Relaxed surfaces of Ta3Al2C (P4132)

Miller indices refer to the conventional cell with roughly a = 7.1 Å. A slab's termination, or an adsorbate's site, needn't be the most stable one. Unless it was free, the lattice is the bulk crystal's, which may come from another functional.

A (221) slab (32 Al, 16 C and 48 Ta atoms), relaxed in RPBE with the first 44 atoms held:
96
Lattice="10.0754 0 0 5.0377 15.1132 0 0 0 24.6595" pbc="T T F"
Ta 5.442 0.824 10.527
C 6.297 13.434 10.549
Ta 14.258 12.76 10.739
Al 2.519 1.547 10.939
Ta 2.115 4.452 10.952
Al 3.226 7.189 11.012
Ta 11.335 9.505 10.974
Al 5.038 5.274 11.085
Ta 6.748 11.335 11.142
C 12.594 11.335 11.142
Ta 8.412 13.838 11.12
Al 10.075 2.283 11.199
Ta 8.412 8.832 11.164
Al 8.264 0.368 11.272
Ta 7.152 3.104 11.333
Al 7.557 6.01 11.346
Ta 11.335 13.164 11.311
Ta 4.183 9.91 11.545
C 6.297 9.236 11.736
Ta 10.48 6.732 11.758
Al 4.33 2.99 12.2
Ta 5.846 14.693 12.33
C 10.075 14.693 12.33
Al 9.368 11.283 12.46
C 11.335 5.038 12.923
Ta 5.442 7.541 12.901
Ta 9.22 4.364 13.114
Ta 6.297 1.109 13.348
Al 12.594 8.264 13.314
Ta 12.19 11.169 13.327
Al 13.302 13.905 13.387
Ta 3.374 0.435 13.539
Ta 1.71 2.939 13.517
C 7.557 2.939 13.517
Ta 3.374 5.442 13.495
Al 5.038 11.99 13.46
Al 8.264 7.085 13.647
Al 10.075 9 13.574
Ta 6.297 4.768 13.686
Ta 7.152 9.821 13.708
Al 7.557 12.727 13.72
Ta 9.22 1.513 13.92
C 1.259 0.84 14.111
Ta 10.48 13.449 14.133
Al 9.298 4.738 7.567
Ta 5.854 1.288 7.782
C 10.156 1.429 7.907
Ta 10.35 9.229 8.349
C 6.289 6.623 8.41
Al 3.213 0.526 8.514
Al 7.573 9.899 8.483
Ta 1.244 2.989 8.644
C 2.645 4.633 8.601
Ta 4.22 6.041 8.58
Ta 6.766 4.605 8.741
Al 3.113 8.746 8.703
Ta 7.133 12.844 8.725
Al 10.108 13.704 8.655
Ta 8.413 2.048 8.823
Ta 8.388 7.09 8.845
Al 5.025 10.739 8.809
Ta 11.327 6.349 8.923
Al 12.672 14.382 8.89
Ta 12.238 11.445 9.045
Ta 4.202 3.218 9.19
Ta 0.531 0.073 9.387
C 6.312 2.524 9.37
Al 9.383 11.41 9.773
Ta 5.815 8.093 9.911
C 10.115 7.947 9.971
Al 9.369 4.562 10.116
Al 4.336 9.711 14.535
Ta 10.86 6.201 14.749
C 5.076 6.334 14.692
Al 4.325 2.877 14.882
Ta 5.482 14.214 15.199
Ta 9.286 11.066 15.376
C 11.313 11.759 15.436
Ta 7.206 2.828 15.618
Ta 6.284 7.935 15.739
Ta 13.404 12.149 15.728
Al 12.713 15.017 15.733
Al 10.061 3.539 15.849
Ta 3.352 7.185 15.829
Ta 11.795 9.649 15.835
Ta 2.062 1.446 15.942
Al 5.055 0.611 15.988
Al 8.151 5.535 15.952
Ta 6.276 11.325 15.969
Ta 9.229 8.274 16.061
C 7.657 9.706 16.052
Al 8.145 13.751 16.113
Al 2.529 4.384 16.182
Ta 5.309 5.053 16.311
C 11.31 7.645 16.273
Al 4.267 9.684 17.082

A (221) slab (32 Al, 16 C and 48 Ta atoms), relaxed in RPBE with the first 50 atoms held:
96
Lattice="10.0754 0 0 5.0377 15.1132 0 0 0 24.6595" pbc="T T F"
Al 9.298 4.738 6.317
Ta 5.854 1.288 6.532
C 10.156 1.429 6.657
Ta 10.35 9.229 7.099
C 6.289 6.623 7.16
Al 7.573 9.899 7.233
Al 3.213 0.526 7.264
Ta 4.22 6.041 7.33
Ta 1.244 2.989 7.394
C 2.645 4.633 7.351
Al 10.108 13.704 7.405
Ta 6.766 4.605 7.491
Al 3.113 8.746 7.453
Ta 7.133 12.844 7.475
Ta 8.413 2.048 7.573
Ta 8.388 7.09 7.595
Al 5.025 10.739 7.559
Al 12.672 14.382 7.64
Ta 11.327 6.349 7.673
Ta 12.238 11.445 7.795
Ta 4.202 3.218 7.94
Ta 0.531 0.073 8.137
C 6.312 2.524 8.12
Al 9.383 11.41 8.523
C 10.115 7.947 8.721
Ta 5.815 8.093 8.661
Al 9.369 4.562 8.866
Ta 5.442 0.824 9.277
C 6.297 13.434 9.299
Ta 14.258 12.76 9.489
Al 2.519 1.547 9.689
Ta 2.115 4.452 9.702
Ta 11.335 9.505 9.724
Al 5.038 5.274 9.835
Al 3.226 7.189 9.762
Al 10.075 2.283 9.949
Ta 8.412 8.832 9.914
Ta 6.748 11.335 9.892
C 12.594 11.335 9.892
Ta 8.412 13.838 9.87
Al 8.264 0.368 10.022
Ta 7.152 3.104 10.083
Al 7.557 6.01 10.096
Ta 11.335 13.164 10.061
Ta 4.183 9.91 10.295
Ta 10.48 6.732 10.508
C 6.297 9.236 10.486
Al 4.33 2.99 10.95
Ta 5.846 14.693 11.08
C 10.075 14.693 11.08
Al 9.372 11.31 11.198
C 11.346 5.035 11.668
Ta 5.427 7.561 11.657
Ta 9.23 4.368 11.839
Al 12.59 8.265 12.05
Ta 6.293 1.093 12.108
Ta 12.201 11.182 12.057
Al 5.052 12.023 12.203
Al 13.289 13.929 12.156
Ta 3.389 0.444 12.317
Ta 1.703 2.942 12.274
C 7.519 2.974 12.277
Ta 3.359 5.446 12.265
Al 10.066 9.012 12.281
Ta 6.301 4.81 12.4
Al 8.267 7.043 12.458
Ta 7.194 9.808 12.462
Al 7.584 12.751 12.498
Ta 9.2 1.555 12.677
C 1.239 0.833 12.878
Ta 10.546 13.463 12.953
Al 4.344 9.726 13.273
C 5.073 6.345 13.443
Ta 10.861 6.197 13.501
Al 4.323 2.889 13.63
Ta 5.491 14.217 13.96
Ta 9.298 11.067 14.123
C 11.327 11.75 14.195
Ta 7.196 2.851 14.369
Ta 6.291 7.947 14.491
Ta 13.414 12.159 14.474
Al 12.722 15.029 14.501
Al 10.055 3.556 14.6
Ta 3.354 7.194 14.577
Ta 11.804 9.65 14.57
Ta 2.061 1.453 14.698
Al 8.141 5.542 14.742
Ta 6.289 11.328 14.71
Al 5.069 0.639 14.761
Ta 9.24 8.28 14.801
C 7.669 9.712 14.81
Al 2.527 4.39 14.94
Al 8.16 13.765 14.882
Ta 5.312 5.055 15.049
C 11.315 7.647 15.016
Al 4.272 9.693 15.822

A (221) slab (32 Al, 16 C and 48 Ta atoms), relaxed in RPBE with the first 48 atoms held:
96
Lattice="10.0754 0 0 5.0377 15.1132 0 0 0 24.6595" pbc="T T F"
Al 4.267 9.684 6.328
Ta 5.309 5.053 7.099
C 11.31 7.645 7.136
Al 2.529 4.384 7.227
Ta 9.229 8.274 7.349
Al 8.145 13.751 7.297
Al 5.055 0.611 7.421
C 7.657 9.706 7.358
Ta 6.276 11.325 7.441
Ta 2.062 1.446 7.467
Al 8.151 5.535 7.458
Al 10.061 3.539 7.56
Ta 3.352 7.185 7.581
Ta 11.795 9.649 7.575
Ta 6.284 7.935 7.671
Ta 13.404 12.149 7.682
Al 12.713 15.017 7.676
Ta 7.206 2.828 7.792
Ta 9.286 11.066 8.033
C 11.313 11.759 7.974
Ta 5.482 14.214 8.21
Al 4.325 2.877 8.527
Ta 10.86 6.201 8.66
C 5.076 6.334 8.718
Al 4.336 9.711 8.874
C 1.259 0.84 9.299
Ta 10.48 13.449 9.277
Ta 9.22 1.513 9.489
Ta 6.297 4.768 9.724
Ta 7.152 9.821 9.702
Al 7.557 12.727 9.689
Al 8.264 7.085 9.762
Al 10.075 9 9.835
Ta 3.374 0.435 9.87
Ta 1.71 2.939 9.892
C 7.557 2.939 9.892
Ta 3.374 5.442 9.914
Al 5.038 11.99 9.949
Al 13.302 13.905 10.022
Ta 6.297 1.109 10.061
Al 12.594 8.264 10.096
Ta 12.19 11.169 10.083
Ta 9.22 4.364 10.295
C 11.335 5.038 10.486
Ta 5.442 7.541 10.508
Al 9.368 11.283 10.95
Ta 5.846 14.693 11.08
C 10.075 14.693 11.08
Al 4.322 2.976 11.204
Ta 10.465 6.723 11.659
C 6.296 9.237 11.662
Ta 4.184 9.916 11.854
Ta 7.138 3.086 12.078
Al 7.543 6.007 12.059
Ta 11.324 13.181 12.1
Al 8.265 0.329 12.178
Al 10.072 2.274 12.194
Al 5.022 5.271 12.299
Ta 8.39 8.831 12.264
Ta 6.731 11.314 12.289
C 12.566 11.318 12.276
Ta 8.419 13.823 12.302
Ta 11.327 9.49 12.397
Al 2.534 1.551 12.527
Ta 2.119 4.48 12.467
Al 3.227 7.24 12.462
Ta 14.236 12.726 12.705
Ta 5.456 0.803 12.871
C 6.282 13.421 12.887
Al 9.361 4.553 13.29
C 10.112 7.943 13.438
Ta 5.809 8.1 13.502
Al 9.377 11.403 13.636
Ta 0.531 0.07 14.03
C 6.308 2.51 14.042
Ta 4.203 3.216 14.22
Ta 12.221 11.428 14.368
Ta 11.32 6.344 14.497
Ta 8.41 2.043 14.588
Ta 8.38 7.08 14.562
Al 5.013 10.724 14.614
Al 12.67 14.368 14.552
Ta 6.76 4.599 14.662
Ta 7.137 12.842 14.699
Ta 1.24 2.992 14.761
C 2.645 4.629 14.82
Ta 4.217 6.037 14.828
Al 3.094 8.746 14.753
Al 10.109 13.696 14.756
Al 3.218 0.517 14.922
Al 7.567 9.897 14.935
C 6.284 6.619 14.993
Ta 10.342 9.227 15.05
C 10.157 1.432 15.503
Ta 5.853 1.283 15.633
Al 9.289 4.731 15.84

A (221) slab with O added as an adsorbate (32 Al, 16 C, 1 O and 48 Ta atoms), relaxed in RPBE with the first 50 atoms held:
97
Lattice="10.0754 0 0 5.0377 15.1132 0 0 0 24.6595" pbc="T T F"
Al 9.298 4.738 6.317
Ta 5.854 1.288 6.532
C 10.156 1.429 6.657
Ta 10.35 9.229 7.099
C 6.289 6.623 7.16
Al 7.573 9.899 7.233
Al 3.213 0.526 7.264
Ta 4.22 6.041 7.33
Ta 1.244 2.989 7.394
C 2.645 4.633 7.351
Al 10.108 13.704 7.405
Ta 6.766 4.605 7.491
Al 3.113 8.746 7.453
Ta 7.133 12.844 7.475
Ta 8.413 2.048 7.573
Ta 8.388 7.09 7.595
Al 5.025 10.739 7.559
Al 12.672 14.382 7.64
Ta 11.327 6.349 7.673
Ta 12.238 11.445 7.795
Ta 4.202 3.218 7.94
Ta 0.531 0.073 8.137
C 6.312 2.524 8.12
Al 9.383 11.41 8.523
C 10.115 7.947 8.721
Ta 5.815 8.093 8.661
Al 9.369 4.562 8.866
Ta 5.442 0.824 9.277
C 6.297 13.434 9.299
Ta 14.258 12.76 9.489
Al 2.519 1.547 9.689
Ta 2.115 4.452 9.702
Ta 11.335 9.505 9.724
Al 5.038 5.274 9.835
Al 3.226 7.189 9.762
Al 10.075 2.283 9.949
Ta 8.412 8.832 9.914
Ta 6.748 11.335 9.892
C 12.594 11.335 9.892
Ta 8.412 13.838 9.87
Al 8.264 0.368 10.022
Ta 7.152 3.104 10.083
Al 7.557 6.01 10.096
Ta 11.335 13.164 10.061
Ta 4.183 9.91 10.295
Ta 10.48 6.732 10.508
C 6.297 9.236 10.486
Al 4.33 2.99 10.95
Ta 5.846 14.693 11.08
C 10.075 14.693 11.08
Al 9.374 11.313 11.204
Ta 5.43 7.561 11.649
C 11.347 5.035 11.662
Ta 9.229 4.363 11.836
Ta 6.291 1.101 12.093
Al 12.588 8.266 12.052
Ta 12.199 11.178 12.059
Al 5.054 12.013 12.178
Al 13.305 13.923 12.157
Ta 3.386 0.449 12.305
Ta 1.702 2.953 12.271
C 7.522 2.973 12.273
Ta 3.361 5.444 12.261
Al 10.069 9.019 12.288
Ta 6.301 4.812 12.395
Al 8.272 7.046 12.458
Ta 7.198 9.805 12.463
Al 7.576 12.749 12.508
Ta 9.205 1.553 12.681
C 1.239 0.852 12.875
Ta 10.566 13.47 12.963
Al 4.339 9.734 13.279
C 5.074 6.348 13.435
Ta 10.852 6.18 13.498
Al 4.326 2.905 13.609
Ta 5.537 14.191 14.009
Ta 9.288 11.078 14.141
C 11.318 11.739 14.197
Ta 7.196 2.86 14.366
Al 12.642 15.076 14.434
Ta 6.296 7.941 14.477
Ta 13.422 12.188 14.471
Al 10.054 3.549 14.601
Ta 3.343 7.182 14.563
Ta 11.816 9.663 14.594
Ta 2.098 1.431 14.69
Ta 6.253 11.321 14.699
Al 5.065 0.691 14.762
Al 8.143 5.547 14.75
Ta 9.245 8.283 14.803
C 7.675 9.707 14.824
Al 8.288 13.813 14.839
Al 2.527 4.378 14.931
Ta 5.309 5.058 15.045
C 11.312 7.649 14.986
O 5.05 12.842 15.505
Al 4.265 9.518 15.827

A (221) slab with O added as an adsorbate (32 Al, 16 C, 1 O and 48 Ta atoms), relaxed in RPBE with the first 48 atoms held:
97
Lattice="10.0754 0 0 5.0377 15.1132 0 0 0 24.6595" pbc="T T F"
Al 4.267 9.684 6.328
Ta 5.309 5.053 7.099
C 11.31 7.645 7.136
Al 2.529 4.384 7.227
Ta 9.229 8.274 7.349
Al 8.145 13.751 7.297
Al 5.055 0.611 7.421
C 7.657 9.706 7.358
Ta 6.276 11.325 7.441
Ta 2.062 1.446 7.467
Al 8.151 5.535 7.458
Al 10.061 3.539 7.56
Ta 3.352 7.185 7.581
Ta 11.795 9.649 7.575
Ta 6.284 7.935 7.671
Ta 13.404 12.149 7.682
Al 12.713 15.017 7.676
Ta 7.206 2.828 7.792
Ta 9.286 11.066 8.033
C 11.313 11.759 7.974
Ta 5.482 14.214 8.21
Al 4.325 2.877 8.527
Ta 10.86 6.201 8.66
C 5.076 6.334 8.718
Al 4.336 9.711 8.874
C 1.259 0.84 9.299
Ta 10.48 13.449 9.277
Ta 9.22 1.513 9.489
Ta 6.297 4.768 9.724
Ta 7.152 9.821 9.702
Al 7.557 12.727 9.689
Al 8.264 7.085 9.762
Al 10.075 9 9.835
Ta 3.374 0.435 9.87
Ta 1.71 2.939 9.892
C 7.557 2.939 9.892
Ta 3.374 5.442 9.914
Al 5.038 11.99 9.949
Al 13.302 13.905 10.022
Ta 6.297 1.109 10.061
Al 12.594 8.264 10.096
Ta 12.19 11.169 10.083
Ta 9.22 4.364 10.295
C 11.335 5.038 10.486
Ta 5.442 7.541 10.508
Al 9.368 11.283 10.95
Ta 5.846 14.693 11.08
C 10.075 14.693 11.08
Al 4.322 2.977 11.2
Ta 10.467 6.726 11.659
C 6.294 9.237 11.662
Ta 4.183 9.92 11.849
Ta 7.135 3.083 12.079
Al 7.546 6.004 12.055
Ta 11.328 13.17 12.117
Al 8.258 0.329 12.179
Al 10.065 2.275 12.192
Al 5.028 5.261 12.297
Ta 8.39 8.823 12.266
Ta 6.719 11.314 12.28
C 12.584 11.331 12.299
Ta 8.415 13.831 12.287
Al 3.226 7.213 12.422
Al 2.529 1.558 12.517
Ta 2.116 4.48 12.465
Ta 11.335 9.51 12.481
Ta 14.246 12.748 12.692
Ta 5.449 0.804 12.866
C 6.286 13.429 12.883
Al 9.361 4.556 13.288
C 10.089 7.946 13.453
Ta 5.82 8.086 13.491
Al 9.314 11.416 13.602
Ta 0.523 0.069 14.031
C 6.299 2.508 14.045
Ta 4.194 3.213 14.217
Ta 11.316 6.363 14.499
Ta 12.235 11.406 14.474
Al 12.658 14.362 14.548
Ta 8.402 2.039 14.588
Ta 8.374 7.058 14.563
Al 3.204 8.683 14.621
Al 5.014 10.737 14.606
Ta 6.757 4.595 14.657
Ta 7.141 12.849 14.697
Al 10.054 13.736 14.734
Ta 1.233 2.995 14.76
C 2.633 4.634 14.817
Ta 4.213 6.029 14.818
Al 3.192 0.545 14.923
Al 7.552 9.902 14.941
C 6.278 6.614 14.994
Ta 10.327 9.273 15.128
C 10.153 1.432 15.503
Ta 5.842 1.268 15.63
Al 9.281 4.713 15.84
O 11.398 10.608 16.082
